Relaxed structures: Pnma TiSi(110) on Imma Zn2SnO4(100) [spinel (110)]

3 cells of TiSi(110) on 2 of Zn2SnO4(100), with [1-11] along [001]; the film is strained by +1.6% and −4.5% in the plane and +0.8% along its normal. The learned potential PET-MAD placed the film on the substrate, for up to three pairs of terminations. DFT then relaxed up to 6 Å on each side of the interface, with the rest of the substrate held and the rest of the film rigid, and the same atoms of each slab alone.

The strained slab of Pnma TiSi(110) alone (48 Si and 48 Ti atoms), relaxed in r2SCAN+rVV10:
96
Lattice="0 8.6596 0 -12.4719 0 0 0 0 25.6" pbc="T T F"
Ti -5.881 2.621 6.944
Ti -10.039 5.508 6.944
Ti -1.724 8.394 6.944
Si -3.378 1.779 7.019
Si -7.535 4.666 7.019
Si -11.693 7.552 7.019
Si -7.468 0.731 7.219
Si -11.626 3.618 7.219
Si -3.311 6.504 7.219
Ti -9.048 2.707 7.85
Ti -0.733 5.594 7.85
Ti -4.89 8.48 7.85
Ti -1.273 2.64 8.349
Ti -5.43 5.527 8.349
Ti -9.588 8.413 8.349
Si -11.284 1.647 8.443
Si -2.969 4.534 8.443
Si -7.126 7.42 8.443
Si -2.665 0.691 9.013
Si -6.823 3.577 9.013
Si -10.98 6.464 9.013
Ti -4.408 2.688 9.367
Ti -8.565 5.575 9.367
Ti -0.251 8.461 9.367
Ti -6.984 1.218 9.846
Ti -11.142 4.104 9.846
Ti -2.827 6.991 9.846
Si -4.596 0.357 10.301
Si -8.754 3.243 10.301
Si -0.439 6.13 10.301
Si -0.099 2.196 10.543
Si -4.256 5.083 10.543
Si -8.414 7.97 10.543
Ti -10.086 1.252 10.934
Ti -1.772 4.138 10.934
Ti -5.929 7.025 10.934
Ti -2.276 1.231 11.457
Ti -6.434 4.118 11.457
Ti -10.591 7.004 11.457
Si -12.231 0.278 11.852
Si -3.916 3.164 11.852
Si -8.073 6.051 11.852
Si -7.791 2.12 12.148
Si -11.948 5.006 12.148
Si -3.633 7.893 12.148
Ti -5.385 1.262 12.555
Ti -9.543 4.148 12.555
Ti -1.228 7.035 12.555
Ti -12.165 2.683 13.052
Ti -3.851 5.569 13.052
Ti -8.008 8.456 13.052
Si -9.75 1.838 13.462
Si -1.435 4.724 13.462
Si -5.593 7.611 13.462
Si -1.166 0.795 13.724
Si -5.323 3.682 13.724
Si -9.481 6.568 13.724
Ti -2.792 2.735 14.117
Ti -6.949 5.621 14.117
Ti -11.107 8.508 14.117
Ti -7.452 2.703 14.654
Ti -11.609 5.59 14.654
Ti -3.295 8.476 14.654
Si -4.963 1.773 15.041
Si -9.12 4.66 15.041
Si -0.805 7.546 15.041
Si -8.772 0.721 15.289
Si -0.458 3.608 15.289
Si -4.615 6.495 15.289
Ti -10.541 2.768 15.745
Ti -2.226 5.654 15.745
Ti -6.383 8.541 15.745
Ti -0.667 1.284 16.185
Ti -4.824 4.171 16.185
Ti -8.982 7.058 16.185
Si -10.721 0.401 16.565
Si -2.406 3.288 16.565
Si -6.563 6.174 16.565
Si -6.245 2.347 17.142
Si -10.402 5.234 17.142
Si -2.088 8.12 17.142
Ti -3.797 1.346 17.232
Ti -7.954 4.232 17.232
Ti -12.111 7.119 17.232
Ti -8.482 1.283 17.715
Ti -0.167 4.17 17.715
Ti -4.325 7.056 17.715
Si -5.929 0.375 18.363
Si -10.086 3.261 18.363
Si -1.772 6.148 18.363
Ti -11.644 1.346 18.633
Si -1.659 2.206 18.555
Ti -3.329 4.233 18.633
Si -5.816 5.092 18.555
Ti -7.486 7.119 18.633
Si -9.973 7.979 18.555

The interface (128 O, 48 Si, 32 Sn, 48 Ti and 64 Zn atoms), relaxed in r2SCAN+rVV10:
320
Lattice="0 8.6596 0 -12.4719 0 0 0 0 50.4" pbc="T T F"
O -7.793 8.449 6.8
O -1.558 8.449 6.8
O -10.913 8.485 6.843
O -4.677 8.485 6.843
Zn -7.793 6.546 7.005
Zn -1.557 6.546 7.005
Sn -12.428 0.073 8.079
Sn -9.396 0.074 8.076
Sn -6.192 0.073 8.079
Sn -3.16 0.074 8.076
O -9.24 6.504 8.223
O -6.348 6.5 8.224
O -3.004 6.504 8.223
O -0.112 6.5 8.224
O -12.393 2.069 8.31
O -9.432 2.07 8.31
O -6.157 2.069 8.31
O -3.196 2.07 8.31
Zn -10.911 5.753 8.592
Zn -4.675 5.753 8.592
Zn -7.793 2.835 8.67
Zn -1.557 2.835 8.67
O -10.912 8.603 9.598
O -7.794 8.624 9.555
O -4.676 8.603 9.598
O -1.558 8.624 9.555
Zn -10.911 2.143 9.664
Zn -4.675 2.143 9.664
Zn -7.796 6.604 9.827
Zn -1.56 6.604 9.827
O -10.912 4.321 9.882
O -4.676 4.321 9.882
O -7.795 4.372 9.882
O -1.559 4.372 9.882
Zn -7.795 1.171 11.194
Zn -1.56 1.171 11.194
Zn -10.913 7.493 11.229
Zn -4.677 7.493 11.229
O -12.372 2.283 11.256
O -9.457 2.283 11.257
O -6.136 2.283 11.256
O -3.221 2.283 11.257
Sn -9.352 4.318 11.275
Sn -6.237 4.318 11.274
Sn -3.116 4.318 11.275
Sn -0.002 4.318 11.274
O -9.263 6.367 11.258
O -6.329 6.367 11.257
O -3.027 6.367 11.258
O -0.093 6.367 11.257
O -10.913 4.324 12.657
O -7.795 4.335 12.657
O -4.677 4.324 12.657
O -1.559 4.335 12.657
Zn -10.913 2.165 12.754
Zn -4.677 2.165 12.754
Zn -7.795 6.495 12.754
Zn -1.559 6.495 12.754
O -10.913 0.006 12.851
O -4.677 0.006 12.851
O -7.795 8.654 12.851
O -1.559 8.654 12.851
Sn -9.354 0 14.25
Sn -6.236 0 14.25
Sn -3.118 0 14.25
Sn 0 0 14.25
O -12.366 2.038 14.25
O -9.46 2.038 14.25
O -6.13 2.038 14.25
O -3.224 2.038 14.25
Zn -7.795 3.108 14.25
Zn -1.559 3.108 14.25
Zn -10.913 5.552 14.25
Zn -4.677 5.552 14.25
O -9.248 6.622 14.25
O -6.341 6.622 14.25
O -3.013 6.622 14.25
O -0.106 6.622 14.25
O -10.913 0.006 15.649
O -4.677 0.006 15.649
O -7.795 8.654 15.649
O -1.559 8.654 15.649
Zn -10.913 2.165 15.746
Zn -4.677 2.165 15.746
Zn -7.795 6.495 15.746
Zn -1.559 6.495 15.746
O -10.913 4.324 15.843
O -7.795 4.335 15.843
O -4.677 4.324 15.843
O -1.559 4.335 15.843
Zn -7.795 1.222 17.242
Zn -1.559 1.222 17.242
O -12.366 2.292 17.242
O -9.46 2.292 17.242
O -6.13 2.292 17.242
O -3.224 2.292 17.242
Sn -9.354 4.33 17.242
Sn -6.236 4.33 17.242
Sn -3.118 4.33 17.242
Sn 0 4.33 17.242
O -9.248 6.368 17.242
O -6.341 6.368 17.242
O -3.013 6.368 17.242
O -0.106 6.368 17.242
Zn -10.913 7.438 17.242
Zn -4.677 7.438 17.242
O -10.913 4.324 18.641
O -7.795 4.335 18.641
O -4.677 4.324 18.641
O -1.559 4.335 18.641
Zn -10.913 2.165 18.738
Zn -4.677 2.165 18.738
Zn -7.795 6.495 18.738
Zn -1.559 6.495 18.738
O -10.913 0.006 18.835
O -4.677 0.006 18.835
O -7.795 8.654 18.835
O -1.559 8.654 18.835
Sn -9.354 0 20.234
Sn -6.236 0 20.234
Sn -3.118 0 20.234
Sn 0 0 20.234
O -12.366 2.038 20.234
O -9.46 2.038 20.234
O -6.13 2.038 20.234
O -3.224 2.038 20.234
Zn -7.795 3.108 20.234
Zn -1.559 3.108 20.234
Zn -10.913 5.552 20.234
Zn -4.677 5.552 20.234
O -9.248 6.622 20.234
O -6.341 6.622 20.234
O -3.013 6.622 20.234
O -0.106 6.622 20.234
O -10.913 0.006 21.633
O -4.677 0.006 21.633
O -7.795 8.654 21.633
O -1.559 8.654 21.633
Zn -10.913 2.165 21.73
Zn -4.677 2.165 21.73
Zn -7.795 6.495 21.73
Zn -1.559 6.495 21.73
O -10.913 4.324 21.827
O -7.795 4.335 21.827
O -4.677 4.324 21.827
O -1.559 4.335 21.827
Zn -7.795 1.222 23.226
Zn -1.559 1.222 23.226
O -12.366 2.292 23.226
O -9.46 2.292 23.226
O -6.13 2.292 23.226
O -3.224 2.292 23.226
Sn -9.354 4.33 23.226
Sn -6.236 4.33 23.226
Sn -3.118 4.33 23.226
Sn 0 4.33 23.226
O -9.248 6.368 23.226
O -6.341 6.368 23.226
O -3.013 6.368 23.226
O -0.106 6.368 23.226
Zn -10.913 7.438 23.226
Zn -4.677 7.438 23.226
O -10.913 4.324 24.625
O -7.795 4.335 24.625
O -4.677 4.324 24.625
O -1.559 4.335 24.625
Zn -10.913 2.165 24.722
Zn -4.677 2.165 24.722
Zn -7.795 6.495 24.722
Zn -1.559 6.495 24.722
O -10.913 0.006 24.819
O -4.677 0.006 24.819
O -7.795 8.654 24.819
O -1.559 8.654 24.819
Zn -1.542 3.067 26.125
Sn -9.35 0.001 26.245
Sn -6.262 0.007 26.227
Sn -3.111 0.009 26.157
O -12.351 2.013 26.164
O -6.149 2.045 26.212
O -3.23 2.041 26.199
Zn -10.889 5.551 26.226
Zn -4.684 5.578 26.165
O -9.235 6.626 26.221
O -3.033 6.644 26.202
O -0.089 6.616 26.162
Sn -12.441 8.638 26.222
O -9.409 2.04 26.267
Zn -7.782 3.168 26.273
O -6.37 6.626 26.368
O -1.572 0.005 27.582
O -4.668 0.053 27.581
O -1.569 4.323 27.647
O -10.881 0.035 27.657
Zn -10.849 2.149 27.672
Zn -4.72 2.209 27.657
O -7.784 8.649 27.693
O -10.699 4.212 27.797
O -4.74 4.378 27.786
Zn -7.936 6.502 27.807
Zn -1.516 6.574 27.768
O -7.765 4.343 27.954
Zn -4.549 7.295 28.821
Zn -1.658 1.394 28.927
O -12.399 2.311 28.923
Sn -12.407 4.409 28.931
O -12.392 6.38 28.928
O -3.302 2.286 29.129
Sn -3.103 4.344 29.084
O -2.982 6.335 29.078
O -6.075 2.27 29.218
Sn -6.176 4.337 29.273
O -9.208 6.309 29.296
Zn -7.671 1.109 29.419
Sn -9.313 4.306 29.43
Zn -10.84 7.378 29.452
O -9.375 2.213 29.709
O -6.001 6.438 29.735
O -1.463 4.24 30.246
O -11.077 4.373 30.548
Zn -12.029 1.43 30.575
O -4.579 4.203 30.577
Zn -4.746 1.875 30.7
O -7.633 4.254 30.697
Ti -9.52 1.454 31.632
Ti -5.65 6.918 31.605
Si -7.109 0.466 31.877
Si -11.17 8.053 32.032
Si -11.18 3.491 32.059
Ti -1.345 4.083 32.054
Si -2.921 6.432 32.147
Si -7.23 5.092 32.181
Si -2.806 2.137 32.317
Ti -4.394 4.224 32.613
Ti -8.644 7.15 32.773
Ti -0.296 1.355 32.937
Ti -4.974 1.221 33.331
Ti -0.767 7.041 33.336
Si -10.803 6.044 33.434
Si -2.499 0.194 33.531
Si -6.618 3.191 33.51
Ti -9.162 4.13 33.515
Si -6.376 7.915 33.883
Si -10.486 2.125 33.974
Si -2.24 5.126 34.052
Ti -8.053 1.289 34.308
Ti -12.204 4.188 34.384
Ti -4.016 7.061 34.42
Ti -10.68 8.47 34.81
Ti -2.359 2.716 34.881
Ti -6.534 5.61 34.885
Si -12.418 1.863 35.325
Si -4.165 4.71 35.266
Si -8.283 7.629 35.266
Si -3.804 0.802 35.548
Si -12.104 6.572 35.538
Si -7.929 3.676 35.587
Ti -5.469 2.725 35.938
Ti -9.617 5.636 35.948
Ti -1.309 8.525 35.939
Ti -5.971 8.467 36.419
Ti -10.122 2.706 36.454
Ti -1.823 5.618 36.481
Si -7.613 1.74 36.85
Si -11.77 4.653 36.865
Si -3.456 7.543 36.868
Si -11.483 0.708 37.151
Si -3.181 3.614 37.152
Si -7.338 6.498 37.154
Ti -0.772 2.742 37.56
Ti -4.929 5.628 37.56
Ti -9.086 8.515 37.56
Ti -3.395 1.276 38.057
Ti -7.552 4.163 38.057
Ti -11.709 7.049 38.057
Si -0.979 0.431 38.467
Si -5.137 3.318 38.467
Si -9.294 6.205 38.467
Si -9.024 2.275 38.728
Si -0.71 5.162 38.728
Si -4.867 8.048 38.728
Ti -6.493 1.328 39.122
Ti -10.651 4.215 39.122
Ti -2.336 7.101 39.122
Ti -11.153 1.297 39.659
Ti -2.839 4.183 39.659
Ti -6.996 7.07 39.659
Si -8.664 0.367 40.046
Si -0.349 3.253 40.046
Si -4.506 6.14 40.046
Si -4.159 2.201 40.293
Si -8.316 5.088 40.293
Si -0.002 7.975 40.293
Ti -1.77 1.361 40.75
Ti -5.927 4.248 40.75
Ti -10.085 7.135 40.75
Ti -8.526 2.764 41.19
Ti -0.211 5.651 41.19
Ti -4.368 8.538 41.19
Si -6.107 1.881 41.57
Si -10.265 4.768 41.57
Si -1.95 7.654 41.57
Si -9.946 0.941 42.146
Si -1.632 3.827 42.146
Si -5.789 6.714 42.146
Ti -11.655 2.826 42.236
Ti -3.341 5.713 42.236
Ti -7.498 8.599 42.236
Ti -3.869 2.763 42.719
Ti -8.026 5.65 42.719
Ti -12.183 8.537 42.719
Si -1.315 1.855 43.368
Si -5.473 4.741 43.368
Si -9.63 7.628 43.368
Si -5.36 0.799 43.56
Ti -7.03 2.826 43.638
Si -9.517 3.686 43.56
Ti -11.188 5.713 43.638
Si -1.202 6.572 43.56
Ti -2.873 8.599 43.638

The interface (128 O, 48 Si, 32 Sn, 48 Ti and 64 Zn atoms), relaxed in r2SCAN+rVV10:
320
Lattice="0 8.6596 0 -12.4719 0 0 0 0 51.2" pbc="T T F"
O -6.434 6.796 6.682
O -0.198 6.796 6.682
O -11.803 1.798 6.876
O -5.567 1.798 6.876
Sn -12.334 8.655 7.315
Sn -6.098 8.655 7.315
Zn -11.736 5.498 7.471
Zn -5.5 5.498 7.471
O -7.718 8.602 8.474
O -1.482 8.602 8.474
Zn -10.824 1.905 8.558
Zn -4.588 1.905 8.558
O -10.956 4.312 8.599
O -4.72 4.312 8.599
O -10.816 8.512 8.578
O -4.58 8.512 8.578
O -7.754 4.628 8.667
O -1.518 4.628 8.667
Zn -7.844 6.718 8.767
Zn -1.608 6.718 8.767
O -9.438 2.311 9.91
O -3.202 2.311 9.91
Zn -7.787 1.179 9.976
Zn -1.551 1.179 9.976
O -12.353 2.265 10.029
O -6.117 2.265 10.029
Sn -9.338 4.346 9.962
Sn -3.102 4.346 9.962
Sn -6.271 4.283 10.081
Sn -0.035 4.283 10.081
O -6.296 6.345 10.112
O -0.06 6.345 10.112
O -9.282 6.373 10.112
O -3.046 6.373 10.112
Zn -10.916 7.447 10.139
Zn -4.68 7.447 10.139
O -10.888 4.298 11.411
O -4.652 4.298 11.411
Zn -10.901 2.182 11.543
Zn -4.665 2.182 11.543
O -7.83 4.304 11.454
O -1.594 4.304 11.454
Zn -7.792 6.451 11.59
Zn -1.556 6.451 11.59
O -7.799 8.648 11.646
O -1.563 8.648 11.646
O -10.909 0.047 11.677
O -4.673 0.047 11.677
Sn -9.354 0 13.044
Sn -6.236 0 13.044
Sn -3.118 0 13.044
Sn 0 0 13.044
O -12.366 2.038 13.044
O -9.46 2.038 13.044
O -6.13 2.038 13.044
O -3.224 2.038 13.044
Zn -7.795 3.108 13.044
Zn -1.559 3.108 13.044
Zn -10.913 5.552 13.044
Zn -4.677 5.552 13.044
O -9.248 6.622 13.044
O -6.341 6.622 13.044
O -3.013 6.622 13.044
O -0.106 6.622 13.044
O -10.913 0.006 14.443
O -4.677 0.006 14.443
O -7.795 8.654 14.443
O -1.559 8.654 14.443
Zn -10.913 2.165 14.54
Zn -4.677 2.165 14.54
Zn -7.795 6.495 14.54
Zn -1.559 6.495 14.54
O -10.913 4.324 14.637
O -7.795 4.335 14.637
O -4.677 4.324 14.637
O -1.559 4.335 14.637
Zn -7.795 1.222 16.036
Zn -1.559 1.222 16.036
O -12.366 2.292 16.036
O -9.46 2.292 16.036
O -6.13 2.292 16.036
O -3.224 2.292 16.036
Sn -9.354 4.33 16.036
Sn -6.236 4.33 16.036
Sn -3.118 4.33 16.036
Sn 0 4.33 16.036
O -9.248 6.368 16.036
O -6.341 6.368 16.036
O -3.013 6.368 16.036
O -0.106 6.368 16.036
Zn -10.913 7.438 16.036
Zn -4.677 7.438 16.036
O -10.913 4.324 17.435
O -7.795 4.335 17.435
O -4.677 4.324 17.435
O -1.559 4.335 17.435
Zn -10.913 2.165 17.532
Zn -4.677 2.165 17.532
Zn -7.795 6.495 17.532
Zn -1.559 6.495 17.532
O -10.913 0.006 17.629
O -4.677 0.006 17.629
O -7.795 8.654 17.629
O -1.559 8.654 17.629
Sn -9.354 0 19.028
Sn -6.236 0 19.028
Sn -3.118 0 19.028
Sn 0 0 19.028
O -12.366 2.038 19.028
O -9.46 2.038 19.028
O -6.13 2.038 19.028
O -3.224 2.038 19.028
Zn -7.795 3.108 19.028
Zn -1.559 3.108 19.028
Zn -10.913 5.552 19.028
Zn -4.677 5.552 19.028
O -9.248 6.622 19.028
O -6.341 6.622 19.028
O -3.013 6.622 19.028
O -0.106 6.622 19.028
O -10.913 0.006 20.427
O -4.677 0.006 20.427
O -7.795 8.654 20.427
O -1.559 8.654 20.427
Zn -10.913 2.165 20.524
Zn -4.677 2.165 20.524
Zn -7.795 6.495 20.524
Zn -1.559 6.495 20.524
O -10.913 4.324 20.621
O -7.795 4.335 20.621
O -4.677 4.324 20.621
O -1.559 4.335 20.621
Zn -7.795 1.222 22.02
Zn -1.559 1.222 22.02
O -12.366 2.292 22.02
O -9.46 2.292 22.02
O -6.13 2.292 22.02
O -3.224 2.292 22.02
Sn -9.354 4.33 22.02
Sn -6.236 4.33 22.02
Sn -3.118 4.33 22.02
Sn 0 4.33 22.02
O -9.248 6.368 22.02
O -6.341 6.368 22.02
O -3.013 6.368 22.02
O -0.106 6.368 22.02
Zn -10.913 7.438 22.02
Zn -4.677 7.438 22.02
O -10.913 4.324 23.42
O -7.795 4.335 23.42
O -4.677 4.324 23.42
O -1.559 4.335 23.42
Zn -10.913 2.165 23.517
Zn -4.677 2.165 23.517
Zn -7.795 6.495 23.517
Zn -1.559 6.495 23.517
O -10.913 0.006 23.614
O -4.677 0.006 23.614
O -7.795 8.654 23.614
O -1.559 8.654 23.614
Sn -9.354 0 25.013
Sn -6.236 0 25.013
Sn -3.118 0 25.013
Sn 0 0 25.013
O -12.366 2.038 25.013
O -9.46 2.038 25.013
O -6.13 2.038 25.013
O -3.224 2.038 25.013
Zn -7.795 3.108 25.013
Zn -1.559 3.108 25.013
Zn -10.913 5.552 25.013
Zn -4.677 5.552 25.013
O -9.248 6.622 25.013
O -6.341 6.622 25.013
O -3.013 6.622 25.013
O -0.106 6.622 25.013
O -10.911 0.011 26.422
O -4.676 0.012 26.401
O -7.803 8.628 26.407
O -1.551 8.624 26.382
Zn -10.914 2.192 26.505
Zn -4.669 2.216 26.468
Zn -7.782 6.448 26.467
Zn -1.585 6.432 26.461
O -10.916 4.34 26.595
O -7.811 4.358 26.595
O -4.664 4.358 26.594
O -1.543 4.33 26.669
Zn -10.874 7.311 27.812
Zn -1.565 1.25 27.939
O -3.2 2.314 27.913
Zn -7.822 1.234 27.982
O -9.501 2.252 28.01
O -6.166 2.277 27.972
Sn -9.386 4.312 28.032
Sn -6.21 4.354 27.982
O -9.233 6.387 28.042
O -6.326 6.424 28.049
O -3.01 6.374 28.019
O -0.045 6.372 27.99
O -12.35 2.247 28.058
Sn -12.453 4.3 28.052
Sn -3.128 4.338 28.103
Zn -4.649 7.509 28.063
Zn -4.699 2.024 29.333
O -7.786 4.335 29.265
Zn -1.448 6.762 29.282
Zn -7.743 6.925 29.315
O -1.541 0.049 29.427
O -10.934 4.209 29.371
O -4.716 4.165 29.354
Zn -10.947 2.028 29.521
O -1.502 4.481 29.457
O -4.593 0.048 29.624
O -7.947 0.175 29.635
O -10.868 0.208 30.445
Sn -2.968 0.086 30.773
O -3.141 2.258 30.762
Zn -7.724 3.266 30.789
O -9.554 2.571 31.039
O -8.14 6.285 31.148
O -2.124 6.79 31.144
Sn -8.907 0.516 31.341
Zn -1.266 3.991 31.305
Si -9.668 6.237 32.014
Si -5.748 3.265 32.075
Si -0.569 1.736 32.151
Ti -11.369 8.195 32.187
Ti -3.293 2.301 32.575
Ti -9.991 3.66 32.611
Ti -7.396 5.282 32.613
Ti -1.754 6.6 32.915
Ti -5.942 0.856 33.095
Si -11.797 5.717 33.077
Si -7.647 2.847 33.417
Si -3.542 8.589 33.356
Si -3.211 4.705 33.589
Si -11.344 1.824 33.696
Si -7.297 7.556 33.728
Ti -0.702 3.745 33.99
Ti -8.949 0.804 34.132
Ti -4.857 6.649 34.204
Ti -1.215 0.866 34.587
Ti -5.365 3.745 34.583
Ti -9.492 6.565 34.615
Si -11.155 8.503 34.929
Si -2.817 2.859 35.041
Si -10.905 4.587 35.145
Si -6.98 5.67 35.074
Si -6.708 1.744 35.322
Si -2.54 7.516 35.264
Ti -4.271 0.902 35.648
Ti -0.138 6.625 35.638
Ti -8.484 3.772 35.693
Ti -11.068 2.275 36.204
Ti -2.757 5.201 36.179
Ti -6.9 8.061 36.229
Si -8.669 1.436 36.603
Si -0.342 4.307 36.554
Si -4.483 7.239 36.624
Si -0.078 0.375 36.849
Si -4.239 3.29 36.881
Si -8.405 6.169 36.893
Ti -1.696 2.329 37.286
Ti -5.853 5.234 37.297
Ti -10.03 8.111 37.269
Ti -6.381 2.283 37.775
Ti -10.538 5.169 37.775
Ti -2.224 8.056 37.775
Si -3.85 1.347 38.193
Si -8.008 4.234 38.193
Si -12.165 7.12 38.193
Si -7.719 0.307 38.471
Si -11.877 3.193 38.471
Si -3.562 6.08 38.471
Ti -9.46 2.347 38.881
Ti -1.146 5.234 38.881
Ti -5.303 8.12 38.881
Ti -12.095 0.87 39.355
Ti -3.78 3.756 39.355
Ti -7.937 6.643 39.355
Si -9.689 0.025 39.757
Si -1.374 2.912 39.757
Si -5.531 5.798 39.757
Si -5.259 1.886 40.044
Si -9.416 4.773 40.044
Si -1.101 7.659 40.044
Ti -2.719 0.945 40.497
Ti -6.877 3.832 40.497
Ti -11.034 6.718 40.497
Ti -7.394 0.891 40.966
Ti -11.551 3.778 40.966
Ti -3.237 6.665 40.966
Si -9.048 2.861 41.339
Si -0.734 5.747 41.339
Si -4.891 8.634 41.339
Si -0.44 1.795 41.62
Si -4.598 4.682 41.62
Si -8.755 7.568 41.62
Ti -10.487 0.955 42
Ti -2.172 3.842 42
Ti -6.33 6.729 42
Ti -4.745 2.369 42.492
Ti -8.903 5.255 42.492
Ti -0.588 8.142 42.492
Si -2.305 1.506 43.114
Si -6.462 4.392 43.114
Si -10.62 7.279 43.114
Si -6.118 0.504 43.431
Si -10.275 3.391 43.431
Si -1.96 6.277 43.431
Ti -7.875 2.36 43.481
Ti -12.033 5.246 43.481
Ti -3.718 8.133 43.481
Ti -0.012 2.402 43.99
Ti -4.169 5.288 43.99
Ti -8.327 8.175 43.99
Si -10.145 1.322 44.563
Si -1.83 4.209 44.563
Si -5.987 7.095 44.563

The strained slab of Pnma TiSi(110) alone (48 Si and 48 Ti atoms), relaxed in r2SCAN+rVV10:
96
Lattice="0 8.6596 0 -12.4719 0 0 0 0 25.6" pbc="T T F"
Si -1.506 0.441 6.531
Si -5.663 3.327 6.531
Si -9.82 6.215 6.532
Ti -3.306 2.297 7.112
Ti -7.463 5.183 7.112
Ti -11.621 8.07 7.112
Ti -5.825 0.876 7.615
Ti -9.982 3.763 7.615
Ti -1.667 6.649 7.615
Si -7.638 2.764 7.678
Si -11.795 5.651 7.678
Si -3.48 8.537 7.678
Si -11.489 1.833 8.054
Si -3.175 4.72 8.054
Si -7.332 7.606 8.053
Ti -8.996 0.899 8.643
Ti -0.681 3.786 8.643
Ti -4.839 6.672 8.643
Ti -1.206 0.892 9.085
Ti -5.364 3.779 9.085
Ti -9.521 6.665 9.086
Si -2.825 2.847 9.495
Si -6.983 5.734 9.495
Si -11.14 8.62 9.495
Si -6.729 1.802 9.771
Si -10.886 4.689 9.771
Si -2.572 7.575 9.771
Ti -4.291 0.928 10.135
Ti -8.449 3.815 10.135
Ti -0.134 6.701 10.135
Ti -11.059 2.346 10.655
Ti -2.745 5.232 10.655
Ti -6.902 8.119 10.655
Si -8.657 1.493 11.094
Si -0.342 4.379 11.094
Si -4.499 7.266 11.094
Si -0.071 0.438 11.353
Si -4.228 3.325 11.353
Si -8.386 6.211 11.353
Ti -1.691 2.382 11.761
Ti -5.849 5.269 11.761
Ti -10.006 8.155 11.761
Ti -6.367 2.329 12.258
Ti -10.524 5.215 12.258
Ti -2.21 8.102 12.258
Si -3.837 1.393 12.676
Si -7.994 4.279 12.676
Si -12.151 7.166 12.676
Si -7.706 0.352 12.954
Si -11.863 3.239 12.954
Si -3.548 6.125 12.954
Ti -9.447 2.393 13.364
Ti -1.132 5.279 13.364
Ti -5.289 8.166 13.364
Ti -12.081 0.915 13.838
Ti -3.766 3.802 13.838
Ti -7.924 6.689 13.838
Si -9.675 0.071 14.24
Si -1.36 2.958 14.24
Si -5.518 5.844 14.24
Si -5.245 1.932 14.527
Si -9.402 4.818 14.527
Si -1.088 7.705 14.527
Ti -2.705 0.991 14.98
Ti -6.863 3.877 14.98
Ti -11.02 6.764 14.98
Ti -7.38 0.937 15.449
Ti -11.538 3.824 15.449
Ti -3.223 6.71 15.449
Si -4.877 0.02 15.822
Si -9.034 2.907 15.822
Si -0.72 5.793 15.822
Si -0.427 1.841 16.103
Si -4.584 4.728 16.103
Si -8.741 7.614 16.103
Ti -10.473 1.001 16.483
Ti -2.159 3.888 16.483
Ti -6.316 6.774 16.483
Ti -4.732 2.415 16.975
Ti -8.889 5.301 16.975
Ti -0.574 8.188 16.975
Si -2.291 1.551 17.597
Si -6.449 4.438 17.597
Si -10.606 7.324 17.597
Si -6.104 0.55 17.914
Si -10.261 3.437 17.914
Si -1.947 6.323 17.914
Ti -7.862 2.405 17.965
Ti -12.019 5.292 17.965
Ti -3.704 8.179 17.965
Ti -12.47 2.448 18.473
Ti -4.156 5.334 18.473
Ti -8.313 8.221 18.473
Si -10.131 1.368 19.047
Si -1.816 4.255 19.047
Si -5.974 7.141 19.047
